Relaxed point defects in Cu2ZnSiTe4 (I-4)

Each is one defect in a periodic cell, named by the atoms that it adds and removes. Nearby atoms may have rearranged, and its site needn't be the most stable one. Unless it was free, the lattice is the bulk crystal's, which may come from another functional.

One Te vacancy (Cu12Si6Te23Zn6, charge +2), relaxed in r2SCAN:
47
Lattice="2.9927 -8.9781 -5.9341 2.9927 8.9781 -5.9341 8.9781 -2.9927 5.9341" pbc="T T T"
Cu 5.96 -2.96 -8.873
Te 7.426 -4.457 -7.419
Te 4.51 -1.519 -7.366
Te 10.473 -1.541 -7.379
Te 4.537 4.375 -7.365
Si 5.993 -5.991 -5.981
Si 5.978 5.951 -5.958
Cu 8.918 -3.006 -5.916
Si 5.823 -0.08 -5.779
Te 7.582 -7.345 -4.506
Te 4.55 -4.504 -4.487
Te 10.465 -4.502 -4.49
Te 13.471 -1.502 -4.534
Te 7.481 -1.441 -4.451
Te 10.435 1.398 -4.478
Te 7.455 4.51 -4.452
Te 4.446 7.418 -4.503
Te 4.394 1.452 -4.399
Zn 6.37 -9.256 -3.374
Cu 2.691 -5.661 -3.348
Cu 9.044 -5.943 -2.958
Cu 8.946 5.975 -2.962
Zn 5.986 -2.977 -2.902
Zn 11.945 -2.989 -2.936
Cu 2.924 -0.063 -2.925
Cu 8.969 -0.035 -2.949
Zn 11.972 2.919 -2.947
Zn 5.98 2.957 -2.91
Te 10.431 -7.481 -1.506
Te 7.594 -4.471 -1.498
Te 1.532 1.482 -1.49
Te 7.554 1.466 -1.467
Te 10.438 4.498 -1.498
Te 4.44 -1.47 -1.438
Te 10.443 -1.457 -1.444
Si 8.974 -8.977 -0.046
Cu 11.934 -6.062 0.031
Si 8.998 -2.971 0.019
Cu 6.015 0.005 0.001
Si 8.982 3.007 -0.007
Cu 11.93 -0.008 0.061
Cu 6.331 -5.65 0.308
Te 10.494 -4.477 1.459
Te 7.449 -1.558 1.47
Te 10.491 1.573 1.477
Zn 8.972 -0.007 2.923
Cu 8.988 -3.005 5.88

One Te vacancy (Cu12Si6Te23Zn6, charge -2), relaxed in r2SCAN:
47
Lattice="2.9927 -8.9781 -5.9341 2.9927 8.9781 -5.9341 8.9781 -2.9927 5.9341" pbc="T T T"
Cu 6.03 -2.992 -9.008
Te 7.472 -4.492 -7.478
Te 10.424 -1.371 -7.52
Te 4.534 -1.614 -7.432
Te 4.602 4.389 -7.439
Zn 7.467 1.786 -7.322
Si 6.091 0.027 -6.109
Si 6.114 -6.046 -5.959
Cu 9.037 -2.978 -6.046
Si 11.986 -0.124 -6.003
Cu 3.062 2.931 -5.943
Si 5.978 5.959 -5.906
Cu 3.102 8.881 -5.886
Te 10.476 -4.562 -4.553
Te 4.564 -4.541 -4.565
Te 10.443 1.383 -4.575
Te 7.513 -1.509 -4.529
Te 4.482 1.333 -4.49
Te 7.539 4.464 -4.5
Te 7.365 -7.548 -4.405
Te 13.583 -1.495 -4.435
Te 4.661 7.448 -4.386
Cu 8.994 -6.081 -3.117
Cu 3.122 -5.92 -3.034
Zn 12.024 -3.075 -2.999
Zn 6.037 -3.019 -2.999
Cu 9.001 -0.071 -3.026
Zn 5.976 2.91 -3.015
Zn 11.96 2.915 -3.024
Cu 2.994 -0.063 -2.945
Cu 8.934 5.986 -2.907
Te 10.43 -7.518 -1.51
Te 7.633 -4.536 -1.538
Te 4.473 -1.545 -1.469
Te 10.493 -1.501 -1.507
Te 7.555 1.41 -1.502
Te 1.569 1.456 -1.467
Te 10.474 4.483 -1.479
Cu 11.966 -6.058 -0.052
Cu 6.074 -5.916 -0.088
Si 9.018 -3.005 -0.034
Cu 5.95 0.037 0.025
Si 9.005 2.947 -0.045
Te 10.513 -4.494 1.443
Te 7.465 -1.586 1.443
Te 10.533 1.499 1.412
Zn 9.014 -0.042 2.941

One Te vacancy (Cu12Si6Te23Zn6, charge -1, atomic moments summing to 0.6 μB), relaxed in r2SCAN:
47
Lattice="2.9927 -8.9781 -5.9341 2.9927 8.9781 -5.9341 8.9781 -2.9927 5.9341" pbc="T T T"
Cu 6.044 -2.985 -9.01
Te 10.443 -1.393 -7.554
Te 7.473 -4.493 -7.469
Te 4.589 -1.573 -7.429
Te 4.587 4.376 -7.427
Zn 7.348 1.895 -7.239
Cu 9.061 -2.976 -6.057
Si 6.12 -6.065 -5.962
Cu 3.022 -3.06 -5.984
Si 11.997 -0.131 -6.029
Si 6.061 0.059 -6.04
Cu 3.031 2.931 -5.939
Si 5.971 5.966 -5.924
Cu 3.109 8.87 -5.9
Te 10.475 -4.567 -4.55
Te 7.534 -1.473 -4.557
Te 10.458 1.362 -4.573
Te 4.578 -4.558 -4.548
Te 13.569 -1.523 -4.464
Te 4.464 1.356 -4.472
Te 7.52 4.45 -4.518
Te 7.355 -7.563 -4.389
Te 4.67 7.446 -4.393
Cu 9.006 -6.103 -3.131
Cu 3.05 -5.903 -3.082
Zn 12.014 -3.08 -2.995
Zn 6.041 -2.992 -3.014
Cu 9 -0.066 -3.015
Zn 5.983 2.91 -2.994
Zn 11.964 2.912 -3.031
Cu 2.986 -0.079 -2.947
Cu 8.951 5.952 -2.932
Te 7.638 -4.535 -1.586
Te 10.447 -7.513 -1.511
Te 4.479 -1.542 -1.474
Te 10.477 -1.522 -1.502
Te 1.573 1.447 -1.476
Te 7.549 1.403 -1.488
Te 10.484 4.468 -1.486
Cu 6.131 -5.879 -0.034
Si 9.009 -3.02 -0.027
Cu 5.946 0.026 0.041
Si 9.01 2.943 -0.045
Te 10.522 -4.504 1.433
Te 7.469 -1.597 1.442
Te 10.531 1.503 1.427
Zn 9.015 -0.049 2.94

One Zn vacancy (Cu12Si6Te24Zn5, charge -2), relaxed in r2SCAN:
47
Lattice="2.9927 -8.9781 -5.9341 2.9927 8.9781 -5.9341 8.9781 -2.9927 5.9341" pbc="T T T"
Cu 6.077 -3.044 -8.851
Cu 5.972 2.987 -8.88
Te 7.51 -4.648 -7.499
Te 4.565 -1.547 -7.425
Te 10.517 -1.536 -7.412
Te 7.426 1.502 -7.375
Te 4.549 4.485 -7.373
Si 5.995 -5.911 -5.968
Cu 8.905 -3.066 -6.011
Si 5.93 0.008 -5.888
Si 11.944 0.002 -5.932
Cu 3.062 2.926 -5.87
Cu 8.902 3.062 -5.87
Te 7.48 -7.414 -4.486
Te 10.471 -4.558 -4.506
Te 4.443 -4.526 -4.453
Te 7.52 -1.475 -4.498
Te 13.468 -1.45 -4.461
Te 10.443 1.458 -4.453
Te 4.482 7.434 -4.477
Te 4.64 1.515 -4.373
Te 7.348 4.485 -4.375
Zn 5.98 -8.964 -2.972
Cu 8.969 -5.971 -2.984
Zn 5.979 -2.967 -2.969
Zn 11.954 -3.032 -2.958
Cu 3.023 0.078 -3.036
Cu 8.943 5.944 -3.032
Cu 8.934 0.009 -2.912
Te 7.477 1.604 -1.568
Te 10.419 -7.467 -1.474
Te 7.503 -4.513 -1.454
Te 4.438 -1.434 -1.489
Te 1.536 1.481 -1.453
Te 10.414 4.508 -1.461
Te 10.441 -1.474 -1.448
Cu 6.033 0.075 -0.073
Cu 11.97 -5.974 -0.018
Si 3.071 -2.991 0.03
Si 8.964 -2.983 -0.002
Si 8.973 2.899 -0.036
Cu 11.963 5.98 0.001
Te 7.435 -1.528 1.441
Te 10.499 -4.413 1.462
Te 10.538 1.532 1.484
Zn 8.996 -5.973 2.988
Zn 8.995 -0.014 2.952

One Si vacancy (Cu12Si5Te24Zn6, charge -4), loosely relaxed in r2SCAN:
47
Lattice="2.9927 -8.9781 -5.9341 2.9927 8.9781 -5.9341 8.9781 -2.9927 5.9341" pbc="T T T"
Cu 5.951 -0.005 -11.8
Cu 5.871 -2.973 -8.879
Te 7.403 -4.432 -7.391
Te 10.494 -1.506 -7.423
Te 4.564 4.47 -7.393
Te 4.606 -1.449 -7.331
Te 7.382 1.464 -7.32
Cu 3.049 -2.955 -6.035
Cu 8.919 2.949 -5.966
Si 5.971 -5.947 -5.933
Cu 8.924 -2.941 -5.879
Si 11.958 -0.029 -5.927
Cu 3.044 2.962 -5.875
Te 7.526 -7.439 -4.53
Te 4.487 -4.496 -4.469
Te 10.43 -4.521 -4.517
Te 7.459 -1.393 -4.535
Te 4.507 1.401 -4.539
Te 13.464 -1.433 -4.404
Te 10.451 1.425 -4.449
Te 7.467 4.517 -4.442
Te 4.482 7.431 -4.415
Cu 8.976 -5.981 -2.985
Zn 6.186 -2.96 -3.038
Cu 8.986 -0.136 -2.99
Cu 3.001 0.114 -2.989
Zn 5.778 2.932 -3.015
Cu 8.965 5.979 -2.962
Zn 5.925 -8.797 -2.902
Cu 3.107 -5.998 -2.936
Zn 12.026 -3.171 -2.895
Te 7.545 1.48 -1.557
Te 10.422 -7.462 -1.455
Te 4.449 -1.495 -1.531
Te 10.491 -1.498 -1.456
Te 7.532 -4.556 -1.406
Te 1.501 1.473 -1.422
Te 10.424 4.488 -1.443
Cu 6.011 -0.006 -0.087
Si 3.011 -2.958 0.011
Si 9.023 -2.998 -0.028
Si 8.929 2.959 0.006
Te 7.464 -1.553 1.445
Te 10.488 1.524 1.427
Te 10.52 -4.434 1.472
Zn 9.009 -5.999 2.961
Zn 8.979 0.006 2.968

One Si vacancy (Cu12Si5Te24Zn6, charge -2), relaxed in r2SCAN:
47
Lattice="2.9927 -8.9781 -5.9341 2.9927 8.9781 -5.9341 8.9781 -2.9927 5.9341" pbc="T T T"
Cu 5.967 0.005 -11.806
Cu 5.884 -2.959 -8.866
Te 7.408 -4.429 -7.403
Te 10.487 -1.5 -7.432
Te 4.566 4.448 -7.386
Te 4.581 -1.471 -7.297
Te 7.374 1.434 -7.27
Cu 8.937 2.954 -6
Si 5.976 -5.958 -5.942
Cu 8.936 -2.934 -5.91
Si 11.967 -0.03 -5.939
Cu 3.03 2.966 -5.894
Te 7.525 -7.431 -4.525
Te 4.474 -4.512 -4.469
Te 10.42 -4.525 -4.521
Te 7.481 -1.388 -4.503
Te 4.486 1.383 -4.514
Te 10.456 1.439 -4.469
Te 7.485 4.514 -4.451
Te 13.475 -1.437 -4.405
Te 4.475 7.447 -4.409
Cu 8.98 -5.978 -2.982
Zn 6.108 -2.943 -3.033
Cu 9 -0.098 -2.993
Cu 3.005 0.087 -2.967
Zn 5.839 2.93 -3.028
Cu 8.965 5.982 -2.965
Zn 5.925 -8.781 -2.916
Cu 3.117 -6.009 -2.917
Zn 12.04 -3.178 -2.934
Te 10.422 -7.46 -1.46
Te 4.434 -1.492 -1.501
Te 10.502 -1.503 -1.474
Te 7.549 1.467 -1.533
Te 10.436 4.51 -1.453
Te 7.524 -4.538 -1.446
Te 1.502 1.471 -1.437
Cu 12 -5.959 -0.074
Cu 6.002 -0.006 -0.063
Si 2.998 -2.969 0.031
Si 9.005 -2.999 -0.03
Si 8.953 2.975 -0.021
Te 7.457 -1.554 1.443
Te 10.515 -4.439 1.47
Te 10.497 1.535 1.452
Zn 9.004 -5.999 2.953
Zn 8.968 -0.002 2.962

One Si vacancy (Cu12Si5Te24Zn6, charge -3, atomic moments summing to 0.7 μB), relaxed in r2SCAN:
47
Lattice="2.9927 -8.9781 -5.9341 2.9927 8.9781 -5.9341 8.9781 -2.9927 5.9341" pbc="T T T"
Cu 5.96 0 -11.805
Cu 5.878 -2.968 -8.871
Te 7.407 -4.434 -7.4
Te 10.493 -1.501 -7.43
Te 4.567 4.461 -7.393
Te 4.592 -1.463 -7.314
Te 7.38 1.446 -7.298
Cu 8.932 2.955 -5.993
Si 5.974 -5.953 -5.934
Cu 8.928 -2.931 -5.904
Si 11.964 -0.033 -5.93
Cu 3.039 2.959 -5.895
Te 7.527 -7.435 -4.528
Te 4.477 -4.505 -4.471
Te 10.424 -4.517 -4.518
Te 7.466 -1.392 -4.507
Te 4.502 1.392 -4.519
Te 10.453 1.435 -4.464
Te 7.482 4.517 -4.452
Te 13.471 -1.437 -4.403
Te 4.477 7.439 -4.412
Cu 8.98 -5.979 -2.985
Zn 6.124 -2.948 -3.028
Cu 8.993 -0.112 -2.991
Cu 3.003 0.097 -2.977
Zn 5.827 2.936 -3.017
Cu 8.967 5.979 -2.962
Zn 5.926 -8.788 -2.912
Cu 3.114 -6.006 -2.923
Zn 12.034 -3.17 -2.909
Te 10.419 -7.462 -1.457
Te 4.435 -1.491 -1.51
Te 10.492 -1.501 -1.465
Te 7.552 1.472 -1.539
Te 7.527 -4.541 -1.434
Te 1.503 1.473 -1.431
Te 10.43 4.496 -1.447
Cu 12.01 -5.959 -0.09
Cu 6.007 -0.008 -0.072
Si 3 -2.965 0.025
Si 9.011 -3 -0.027
Si 8.943 2.969 -0.004
Te 7.461 -1.554 1.445
Te 10.496 1.526 1.437
Te 10.516 -4.44 1.469
Zn 9.005 -6 2.956
Zn 8.972 0.003 2.967

One Si vacancy (Cu12Si5Te24Zn6, charge -1, atomic moments summing to 0.7 μB), relaxed in r2SCAN:
47
Lattice="2.9927 -8.9781 -5.9341 2.9927 8.9781 -5.9341 8.9781 -2.9927 5.9341" pbc="T T T"
Cu 5.976 0.003 -11.814
Cu 5.888 -2.975 -8.858
Zn 8.907 0.14 -8.823
Te 7.412 -4.441 -7.397
Te 10.494 -1.514 -7.415
Te 4.549 4.465 -7.386
Te 4.611 -1.465 -7.28
Te 7.375 1.498 -7.292
Cu 3.035 -2.976 -6.014
Si 5.989 -5.988 -5.94
Cu 8.947 -2.95 -5.901
Si 11.966 -0.031 -5.93
Cu 3.024 2.968 -5.888
Te 7.509 -7.454 -4.484
Te 4.478 -4.529 -4.469
Te 10.426 -4.538 -4.497
Te 7.49 -1.378 -4.518
Te 4.492 1.394 -4.535
Te 10.46 1.448 -4.468
Te 7.488 4.531 -4.454
Te 13.472 -1.458 -4.413
Te 4.458 7.443 -4.405
Cu 8.982 -5.992 -2.97
Zn 6.092 -2.93 -3.046
Cu 8.998 -0.083 -2.998
Cu 3.011 0.077 -2.987
Zn 5.86 2.936 -3.048
Cu 8.969 5.986 -2.966
Cu 3.067 -5.989 -2.931
Zn 12.036 -3.178 -2.905
Te 10.426 -7.477 -1.457
Te 7.518 -4.53 -1.465
Te 4.438 -1.476 -1.5
Te 10.485 -1.499 -1.472
Te 1.515 1.461 -1.453
Te 7.539 1.466 -1.531
Te 10.434 4.514 -1.455
Cu 5.956 -6.008 -0.055
Si 2.997 -2.962 0.023
Si 8.992 -2.993 -0.03
Cu 5.996 0.006 -0.047
Si 8.954 2.975 -0.027
Te 10.524 -4.437 1.444
Te 7.453 -1.548 1.444
Te 10.494 1.535 1.453
Zn 9.003 -5.982 2.946
Zn 8.972 -0.009 2.954

One interstitial Te atom (Cu12Si6Te25Zn6, charge -2), loosely relaxed in r2SCAN:
49
Lattice="2.9927 -8.9781 -5.9341 2.9927 8.9781 -5.9341 8.9781 -2.9927 5.9341" pbc="T T T"
Zn 8.939 -0.042 -8.873
Cu 5.994 2.856 -8.924
Cu 6.083 -3.044 -8.722
Te 10.588 -1.545 -7.463
Te 4.615 4.471 -7.488
Te 4.545 -1.483 -7.394
Te 7.512 -4.518 -7.271
Te 7.404 1.445 -7.322
Cu 9.763 -3.709 -6.425
Cu 3.154 2.984 -6.081
Cu 3.053 -3.028 -5.964
Si 5.969 5.994 -5.916
Si 6.021 -6.005 -5.849
Si 5.937 -0.054 -5.801
Cu 8.814 2.899 -5.746
Te 7.481 -1.582 -4.508
Te 4.379 1.447 -4.498
Te 10.474 1.361 -4.464
Te 7.512 -7.455 -4.371
Te 4.459 -4.579 -4.417
Te 13.414 -1.557 -4.449
Te 7.418 4.568 -4.379
Te 4.417 7.375 -4.42
Te 11.879 -5.817 -4.257
Te 9.598 -3.905 -3.94
Cu 8.954 -0.123 -3.057
Zn 5.871 2.917 -2.965
Zn 5.972 -2.993 -2.889
Zn 11.802 -2.992 -2.911
Cu 2.954 0.013 -2.911
Cu 8.704 -5.974 -2.677
Te 7.518 1.41 -1.655
Te 10.566 4.502 -1.707
Te 10.443 -7.48 -1.48
Te 4.439 -1.441 -1.418
Te 10.415 -1.36 -1.374
Te 1.543 1.387 -1.28
Te 7.314 -4.489 -1.165
Si 8.331 3.677 -0.706
Si 9.005 -9.016 -0.014
Si 8.978 -2.93 0.033
Cu 6 0.113 -0.032
Cu 11.878 5.868 0.041
Te 10.555 -4.422 1.408
Te 7.523 -1.397 1.434
Te 10.948 1.187 1.678
Zn 9.067 -6.032 2.83
Cu 6.101 -2.916 2.83
Zn 9.143 -0.07 3.043

One interstitial Te atom (Cu12Si6Te25Zn6, charge -1, atomic moments summing to 0.7 μB), loosely relaxed in r2SCAN:
49
Lattice="2.9927 -8.9781 -5.9341 2.9927 8.9781 -5.9341 8.9781 -2.9927 5.9341" pbc="T T T"
Zn 8.927 -0.024 -8.88
Cu 5.997 2.901 -8.919
Cu 6.103 -3.059 -8.751
Te 10.586 -1.52 -7.473
Te 4.589 4.487 -7.487
Te 4.545 -1.511 -7.402
Te 7.518 -4.532 -7.28
Te 7.395 1.461 -7.337
Cu 9.771 -3.679 -6.401
Cu 3.14 2.96 -6.097
Cu 3.036 -3.011 -5.943
Si 11.994 -0.042 -5.93
Si 5.967 6 -5.93
Si 6.018 -6.009 -5.837
Si 5.931 -0.04 -5.836
Cu 8.825 2.908 -5.771
Te 7.471 -1.55 -4.547
Te 4.367 1.426 -4.509
Te 10.454 1.358 -4.472
Te 7.525 -7.444 -4.365
Te 4.47 -4.558 -4.421
Te 13.447 -1.531 -4.448
Te 7.408 4.558 -4.408
Te 4.421 7.379 -4.426
Te 11.933 -5.892 -4.244
Te 9.708 -3.909 -3.932
Cu 8.913 -0.101 -3.054
Zn 5.855 2.925 -3.01
Zn 5.99 -2.987 -2.905
Zn 11.886 -2.95 -2.881
Cu 2.961 0.002 -2.907
Cu 8.771 -5.978 -2.704
Te 10.515 4.517 -1.684
Te 7.481 1.449 -1.643
Te 10.45 -7.498 -1.451
Te 4.452 -1.445 -1.425
Te 10.367 -1.36 -1.379
Te 1.559 1.374 -1.273
Te 7.337 -4.499 -1.197
Si 8.344 3.65 -0.639
Cu 5.99 0.115 -0.023
Cu 11.876 5.867 0.039
Si 8.958 -2.946 0.053
Te 10.53 -4.424 1.438
Te 7.501 -1.406 1.441
Te 10.959 1.13 1.703
Zn 9.021 -6.034 2.834
Cu 6.058 -2.926 2.825
Zn 9.123 -0.111 3.069

One interstitial Si atom (Cu12Si7Te24Zn6, charge +1, atomic moments summing to 0.6 μB), loosely relaxed in r2SCAN:
49
Lattice="2.9927 -8.9781 -5.9341 2.9927 8.9781 -5.9341 8.9781 -2.9927 5.9341" pbc="T T T"
Cu 6.014 -2.951 -8.913
Zn 8.916 -0.018 -8.852
Te 7.43 -4.45 -7.426
Te 4.537 -1.502 -7.432
Te 10.534 -1.488 -7.435
Te 7.419 1.55 -7.394
Te 4.567 4.511 -7.42
Si 5.871 -5.885 -6.006
Cu 8.931 -2.911 -6.016
Cu 3.07 2.973 -5.999
Cu 2.996 -2.914 -5.942
Si 5.968 0.017 -5.948
Si 11.928 0.013 -5.897
Te 7.331 -7.365 -4.506
Te 4.406 -4.48 -4.485
Te 10.426 -4.339 -4.503
Te 7.468 -1.461 -4.513
Te 13.486 -1.422 -4.476
Te 4.433 1.431 -4.493
Te 10.436 1.481 -4.452
Te 7.506 4.56 -4.478
Te 4.458 7.478 -4.498
Cu 9.022 -5.962 -3.07
Cu 2.989 -5.967 -2.977
Zn 5.968 -2.981 -2.972
Cu 8.984 -0.063 -3.046
Cu 2.983 0 -2.951
Zn 5.921 3.024 -3.05
Zn 11.993 -2.924 -2.921
Zn 11.932 3.028 -2.916
Cu 8.986 5.952 -2.933
Te 7.521 1.469 -1.642
Te 7.529 -4.537 -1.513
Te 10.417 -1.451 -1.462
Te 1.492 1.476 -1.486
Te 10.43 -7.44 -1.412
Te 4.471 -1.44 -1.445
Te 10.355 4.455 -1.397
Cu 5.982 -5.969 -0.007
Si 9.022 -3.053 -0.041
Si 2.998 -2.958 0.008
Cu 6.036 0.082 0.015
Cu 11.906 5.986 -0.028
Si 8.867 2.859 0.131
Te 7.493 -1.625 1.444
Te 10.665 1.512 1.434
Te 10.495 -4.457 1.486
Si 7.262 1.492 1.468
Zn 9.052 0.026 2.903

Te in place of one Cu atom (Cu11Si6Te25Zn6, charge +3), loosely relaxed in r2SCAN:
48
Lattice="2.9927 -8.9781 -5.9341 2.9927 8.9781 -5.9341 8.9781 -2.9927 5.9341" pbc="T T T"
Te 6.003 -0.015 -11.824
Cu 5.927 -3.051 -8.866
Te 7.447 -4.463 -7.391
Te 4.538 -1.522 -7.417
Te 10.539 -1.536 -7.399
Te 7.421 1.508 -7.416
Te 4.517 4.466 -7.364
Cu 3.019 -2.984 -5.942
Cu 8.972 -2.961 -5.937
Si 5.991 -0.015 -5.944
Si 6.049 -5.914 -5.834
Te 7.547 -7.437 -4.46
Te 10.417 -4.512 -4.477
Te 7.495 -1.456 -4.483
Te 4.473 1.447 -4.504
Te 10.407 1.454 -4.471
Te 7.541 4.453 -4.472
Te 4.46 -4.511 -4.447
Te 13.239 -1.204 -4.276
Te 4.735 7.156 -4.254
Cu 8.975 -5.959 -2.96
Zn 6.004 -2.981 -2.957
Cu 3.044 -0.036 -3.018
Cu 8.94 -0.006 -2.985
Zn 5.959 2.962 -2.961
Zn 6.074 -8.905 -2.901
Cu 3.005 -5.929 -2.918
Zn 11.873 -3.058 -2.865
Te 1.768 1.686 -1.665
Te 10.255 4.318 -1.644
Te 10.439 -7.415 -1.469
Te 7.531 -4.503 -1.467
Te 4.456 -1.471 -1.475
Te 10.379 -1.456 -1.454
Te 7.491 1.435 -1.48
Si 8.907 -8.884 -0.074
Cu 6.001 -5.997 -0.063
Si 3.108 -3.083 -0.052
Si 8.967 -2.996 0.009
Cu 5.974 -0.035 0.01
Cu 11.954 -0.036 -0.015
Si 8.872 2.927 0.058
Te 10.519 -4.435 1.446
Te 10.497 1.537 1.43
Te 7.452 -1.554 1.472
Zn 9.078 -6.053 2.86
Cu 5.947 -2.989 2.917
Zn 8.894 0.068 2.908

Te in place of one Cu atom (Cu11Si6Te25Zn6, charge +1), loosely relaxed in r2SCAN:
48
Lattice="2.9927 -8.9781 -5.9341 2.9927 8.9781 -5.9341 8.9781 -2.9927 5.9341" pbc="T T T"
Cu 5.918 -3.073 -8.917
Te 7.406 1.506 -7.46
Te 7.536 -4.389 -7.424
Te 4.527 -1.542 -7.439
Te 10.568 -1.505 -7.393
Te 4.463 4.474 -7.381
Si 6 -0.026 -5.981
Si 6.055 5.839 -5.981
Si 6.121 -5.859 -5.913
Cu 9.034 -2.942 -5.937
Te 3.564 -8.454 -5.551
Te 7.529 -7.445 -4.484
Te 10.41 -4.579 -4.511
Te 4.473 -4.516 -4.489
Te 7.5 -1.466 -4.504
Te 4.479 1.421 -4.54
Te 10.352 1.492 -4.469
Te 7.548 4.441 -4.472
Te 4.74 7.163 -4.28
Te 13.202 -1.182 -4.243
Cu 3.063 -0.109 -3.07
Cu 8.975 -6.004 -2.966
Zn 6.008 -3.002 -2.985
Cu 8.936 -0.02 -2.982
Zn 5.974 2.941 -2.982
Zn 11.871 3.008 -2.95
Zn 6.079 -8.927 -2.913
Cu 3.002 -5.867 -2.909
Zn 11.871 -3.101 -2.946
Cu 8.946 5.909 -2.937
Te 1.877 1.757 -1.745
Te 7.515 -4.532 -1.488
Te 4.431 -1.532 -1.472
Te 10.373 -1.515 -1.482
Te 7.417 1.349 -1.481
Te 10.428 -7.44 -1.442
Te 10.29 4.395 -1.427
Cu 5.958 -6.014 -0.068
Si 8.861 2.898 -0.07
Si 8.88 -8.881 -0.014
Cu 11.968 -5.958 0.002
Si 8.941 -3.02 0.006
Cu 5.936 -0.088 0.02
Cu 11.911 -0.054 -0.025
Te 10.431 1.513 1.413
Te 10.442 -4.477 1.476
Te 7.406 -1.61 1.49
Zn 8.843 0.046 2.889

Te in place of one Zn atom (Cu12Si6Te25Zn5, charge +1, atomic moments summing to 0.7 μB), relaxed in r2SCAN:
48
Lattice="2.9927 -8.9781 -5.9341 2.9927 8.9781 -5.9341 8.9781 -2.9927 5.9341" pbc="T T T"
Cu 5.895 -2.935 -8.917
Zn 8.943 -0.05 -8.901
Cu 5.897 2.941 -8.879
Te 10.491 -1.559 -7.412
Te 4.462 -1.521 -7.389
Te 7.384 1.458 -7.441
Te 4.466 4.459 -7.442
Te 7.097 -4.281 -7.124
Si 11.965 -0.05 -5.955
Cu 8.979 -3.001 -5.872
Si 5.933 -0.007 -5.919
Cu 3.05 2.934 -5.918
Si 5.841 -6.061 -5.824
Te 7.774 4.698 -4.878
Te 7.465 -7.476 -4.454
Te 10.47 -4.598 -4.482
Te 13.47 -1.507 -4.496
Te 10.454 1.43 -4.521
Te 4.453 7.39 -4.483
Te 4.371 -4.558 -4.388
Te 7.478 -1.433 -4.437
Te 4.578 1.516 -4.445
Cu 3.024 0.094 -3.053
Cu 9.002 -6.051 -3.004
Zn 5.959 -2.997 -2.969
Zn 11.94 -3.004 -2.982
Cu 9.023 -0.021 -2.991
Te 6.477 3.66 -2.478
Te 7.595 -4.506 -1.558
Te 10.421 -7.487 -1.456
Te 10.451 -1.462 -1.464
Te 4.4 -1.441 -1.541
Te 1.514 1.419 -1.46
Te 10.394 4.462 -1.507
Te 7.619 1.282 -1.345
Cu 6.085 -6.104 -0.202
Si 2.941 -2.969 -0.113
Cu 11.938 -6.005 0.024
Si 8.988 -2.992 -0.022
Cu 5.916 -0.074 0.023
Cu 11.931 5.917 -0.034
Si 9.05 2.929 0.056
Te 10.505 -4.411 1.459
Te 7.507 -1.516 1.459
Te 10.557 1.481 1.498
Zn 8.968 -5.978 2.905
Cu 5.99 -2.972 2.928
Zn 9.002 -0.002 3.007

Cu in place of one Te atom (Cu13Si6Te23Zn6, charge -1), loosely relaxed in r2SCAN:
48
Lattice="2.9927 -8.9781 -5.9341 2.9927 8.9781 -5.9341 8.9781 -2.9927 5.9341" pbc="T T T"
Cu 5.981 -2.942 -8.965
Te 7.456 -4.437 -7.469
Te 10.421 -1.387 -7.539
Te 4.503 -1.564 -7.362
Te 4.633 4.292 -7.412
Cu 7.029 1.797 -6.801
Si 6.037 -5.953 -5.999
Cu 8.992 -2.908 -6.024
Si 11.966 -0.135 -5.974
Si 5.879 0.114 -5.931
Cu 3.01 2.957 -5.882
Si 5.939 5.908 -5.872
Cu 3.021 8.84 -5.814
Te 10.397 1.377 -4.584
Te 7.51 4.344 -4.555
Te 7.421 -7.438 -4.47
Te 4.528 -4.502 -4.522
Te 10.446 -4.488 -4.524
Te 7.442 -1.428 -4.518
Te 13.553 -1.49 -4.382
Te 4.652 7.434 -4.356
Te 4.282 1.344 -4.312
Cu 9.001 -5.993 -3.051
Zn 6.022 -2.947 -2.969
Cu 8.942 -0.029 -2.992
Zn 11.933 2.836 -2.986
Zn 5.918 2.897 -2.988
Cu 3.277 -6.041 -2.939
Zn 11.988 -3.04 -2.928
Cu 8.884 5.884 -2.912
Cu 2.84 -0.086 -2.8
Zn 5.685 -7.031 -2.531
Te 10.386 -7.492 -1.467
Te 7.638 -4.439 -1.505
Te 10.445 -1.453 -1.466
Te 10.452 4.434 -1.452
Te 4.398 -1.557 -1.421
Te 7.489 1.43 -1.438
Te 1.456 1.486 -1.375
Cu 6.054 -5.988 -0.243
Cu 11.91 -6.014 -0.019
Si 9.021 -2.96 0.04
Cu 5.978 -0.092 0.013
Si 8.953 2.969 0.012
Te 10.458 -4.506 1.511
Te 7.429 -1.616 1.522
Te 10.484 1.535 1.469
Zn 8.956 -0.007 2.972

Cu in place of one Te atom (Cu13Si6Te23Zn6, charge -3), loosely relaxed in r2SCAN:
48
Lattice="2.9927 -8.9781 -5.9341 2.9927 8.9781 -5.9341 8.9781 -2.9927 5.9341" pbc="T T T"
Te 7.512 -1.104 -10.107
Cu 6.003 -2.792 -8.924
Te 7.493 -4.42 -7.553
Te 10.407 -1.394 -7.613
Te 4.68 4.259 -7.477
Te 4.431 -1.586 -7.287
Cu 7.067 1.592 -6.92
Cu 8.983 -2.899 -6.062
Si 6.072 -5.938 -6.037
Si 11.929 -0.155 -5.942
Si 5.872 0.067 -5.904
Cu 3.056 2.959 -5.928
Cu 2.988 8.914 -5.9
Si 5.869 5.911 -5.657
Te 7.678 4.217 -4.666
Te 10.519 -4.435 -4.563
Te 10.333 1.428 -4.632
Te 7.529 -7.379 -4.533
Te 4.552 -4.533 -4.524
Te 7.434 -1.472 -4.485
Te 13.651 -1.473 -4.388
Te 4.31 1.355 -4.306
Cu 9.103 -5.962 -3.097
Zn 6.039 2.921 -3.067
Cu 8.953 -0.022 -3.009
Zn 11.952 2.747 -2.997
Cu 8.907 5.855 -3.012
Cu 3.409 -6.144 -2.938
Zn 5.984 -2.963 -2.926
Zn 12.085 -2.996 -2.948
Cu 2.882 -0.13 -2.825
Zn 5.671 -7.848 -2.625
Te 7.642 -4.503 -1.561
Te 10.389 -7.522 -1.489
Te 10.464 -1.458 -1.487
Te 10.503 4.449 -1.495
Te 4.38 -1.593 -1.363
Te 7.524 1.433 -1.434
Te 1.498 1.499 -1.44
Cu 6.064 -6.213 -0.526
Cu 11.877 -6.08 0.014
Si 9.019 -3.006 -0.022
Cu 5.964 -0.08 -0.008
Si 9.008 2.999 -0.028
Te 10.569 1.605 1.449
Te 10.442 -4.526 1.503
Te 7.476 -1.598 1.472
Zn 9.01 0.034 2.927
